Relaxed surfaces of CoGa2Al6 (P-62m)

Miller indices refer to the conventional cell with roughly a = 6.9 Å, c = 3.5 Å. A slab's termination, or an adsorbate's site, needn't be the most stable one. Unless it was free, the lattice is the bulk crystal's, which may come from another functional.

A (10-10) slab (12 Al, 2 Co and 4 Ga atoms), relaxed in RPBE:
18
Lattice="3.5745 0 0 0 6.9203 0 0 0 24.3637" pbc="T T F"
Ga 1.787 3.425 6.948
Al 0 5.393 7.179
Al 1.787 0.912 7.676
Co 0 0.041 9.072
Al 0 2.626 9.177
Al 1.787 5.195 9.226
Al 1.787 0.887 10.577
Ga 1.787 3.484 11.239
Al 0 5.718 11.34
Al 0 2.257 13.024
Ga 1.787 0.023 13.125
Al 1.787 4.347 13.787
Al 1.787 1.735 15.138
Al 0 6.086 15.186
Co 0 3.501 15.292
Al 1.787 4.372 16.687
Al 0 1.933 17.185
Ga 1.787 6.885 17.416

A (10-10) slab with Cl added as an adsorbate (24 Al, 1 Cl, 4 Co and 8 Ga atoms), relaxed in RPBE with the first 18 atoms held:
37
Lattice="-7.1491 0 0 -3.5745 -6.9203 0 0 0 24.3637" pbc="T T F"
Ga -8.936 -3.495 5.698
Ga -5.362 -3.495 5.698
Al -7.149 -1.527 5.929
Al -3.575 -1.527 5.929
Al -8.936 -6.008 6.426
Al -5.362 -6.008 6.426
Co -7.149 -6.88 7.822
Co -3.575 -6.88 7.822
Al -7.149 -4.295 7.927
Al -3.575 -4.295 7.927
Al -5.362 -1.725 7.976
Al -1.787 -1.725 7.976
Al -8.936 -6.033 9.327
Al -5.362 -6.033 9.327
Ga -5.362 -3.437 9.989
Ga -1.787 -3.437 9.989
Al -7.149 -1.203 10.09
Al -3.575 -1.203 10.09
Al -7.168 -4.64 11.794
Ga -8.94 -6.907 11.872
Ga -5.348 -6.851 11.903
Al -3.562 -4.692 11.885
Al -1.783 -2.522 12.521
Al -5.37 -2.601 12.598
Al -8.848 -5.246 13.934
Al -5.482 -5.124 13.941
Al -3.593 -0.854 13.912
Al -7.142 -0.795 14.03
Co -7.26 -3.357 14.095
Co -3.465 -3.439 14.083
Al -5.314 -2.585 15.399
Al -1.832 -2.457 15.615
Al -3.601 -5.191 15.839
Al -7.246 -4.753 16.127
Ga -5.629 -6.847 16.191
Ga -5.214 -0.078 16.195
Cl -8.352 -3.446 17.784
